Relaxed surfaces of ZrPb2O4 (P42/mbc)

Miller indices refer to the conventional cell with roughly a = 8.9 Å, c = 6.4 Å. A slab's termination, or an adsorbate's site, needn't be the most stable one. Unless it was free, the lattice is the bulk crystal's, which may come from another functional.

A (100) slab (32 O, 16 Pb and 8 Zr atoms), relaxed in r2SCAN:
56
Lattice="6.4425 0 0 0 8.9121 0 0 0 34.3698" pbc="T T F"
Pb 3.221 3.704 7.694
O 1.617 3.003 9.003
O 4.825 3.003 9.003
O 3.221 5.225 9.385
Pb 0 1.652 9.553
O 0 5.567 9.849
Zr 1.61 4.552 10.516
Zr 4.833 4.552 10.516
O 0 3.224 11.262
O 3.221 3.609 11.618
Pb 0 7.399 11.845
Pb 3.221 1.352 11.906
O 1.602 5.879 12.104
O 4.84 5.879 12.104
O 1.609 1.416 13.427
O 4.833 1.416 13.427
Pb 0 2.922 13.61
Pb 3.221 5.718 13.601
O 3.221 8.004 13.902
O 0 7.785 14.139
Zr 1.613 8.87 14.949
Zr 4.83 8.87 14.949
O 0 1.083 15.769
O 3.221 0.819 16.031
Pb 0 5.882 16.311
Pb 3.221 3.087 16.407
O 1.605 7.403 16.455
O 4.838 7.403 16.455
O 1.605 2.947 17.915
O 4.838 2.947 17.915
Pb 3.221 7.544 17.962
Pb 0 1.426 18.059
O 3.221 5.275 18.338
O 0 5.539 18.601
Zr 1.613 4.414 19.421
Zr 4.83 4.414 19.421
O 0 3.329 20.231
O 3.221 3.548 20.468
Pb 3.221 1.262 20.769
Pb 0 7.378 20.76
O 1.609 5.872 20.943
O 4.833 5.872 20.943
O 1.602 1.423 22.266
O 4.84 1.423 22.266
Pb 0 2.943 22.525
Pb 3.221 5.808 22.464
O 3.221 8.065 22.752
O 0 7.68 23.108
Zr 1.61 0.096 23.854
Zr 4.833 0.096 23.854
O 0 1.111 24.521
Pb 0 6.108 24.816
O 3.221 0.769 24.984
O 1.617 7.459 25.367
O 4.825 7.459 25.367
Pb 3.221 8.16 26.676

A (110) slab (32 O, 16 Pb and 8 Zr atoms), relaxed in r2SCAN with the first 16 atoms held:
56
Lattice="6.4425 0 0 0 12.6036 0 0 0 27.4303" pbc="T T F"
Pb 0 0.087 11.744
Pb 3.221 6.215 11.744
O 0 2.982 11.929
O 3.221 3.32 11.929
O 1.611 9.453 12.665
O 4.832 9.453 12.665
Pb 0 8.273 13.628
Pb 3.221 10.632 13.628
Pb 3.221 1.971 13.802
Pb 0 4.33 13.802
O 1.611 3.151 14.765
O 4.832 3.151 14.765
O 3.221 9.284 15.502
O 0 9.622 15.502
Pb 3.221 6.388 15.686
Pb 0 12.517 15.686
Pb 3.221 8.06 7.921
Pb 0 10.845 7.921
O 1.611 9.453 8.432
O 4.832 9.453 8.432
Pb 3.221 0.314 9.306
O 3.221 2.793 9.273
O 0 3.509 9.273
Pb 0 5.988 9.306
O 3.221 8.068 10.244
O 0 10.837 10.244
Zr 1.611 3.151 10.494
Zr 4.832 3.151 10.494
O 1.572 1.019 10.573
O 4.871 1.019 10.573
O 1.65 5.283 10.573
O 4.793 5.283 10.573
Zr 1.611 9.453 10.599
Zr 4.832 9.453 10.599
O 0 8.141 10.712
O 3.221 10.764 10.712
O 3.221 1.839 16.718
O 0 4.462 16.718
Zr 1.611 3.151 16.831
Zr 4.832 3.151 16.831
O 1.65 7.32 16.858
O 4.793 7.32 16.858
Zr 1.611 9.453 16.937
Zr 4.832 9.453 16.937
O 1.572 11.585 16.858
O 4.871 11.585 16.858
O 0 1.766 17.187
O 3.221 4.536 17.187
Pb 0 6.616 18.124
Pb 3.221 12.29 18.124
O 0 9.095 18.158
O 3.221 9.811 18.158
O 1.611 3.151 18.998
O 4.832 3.151 18.998
Pb 0 1.759 19.509
Pb 3.221 4.543 19.509
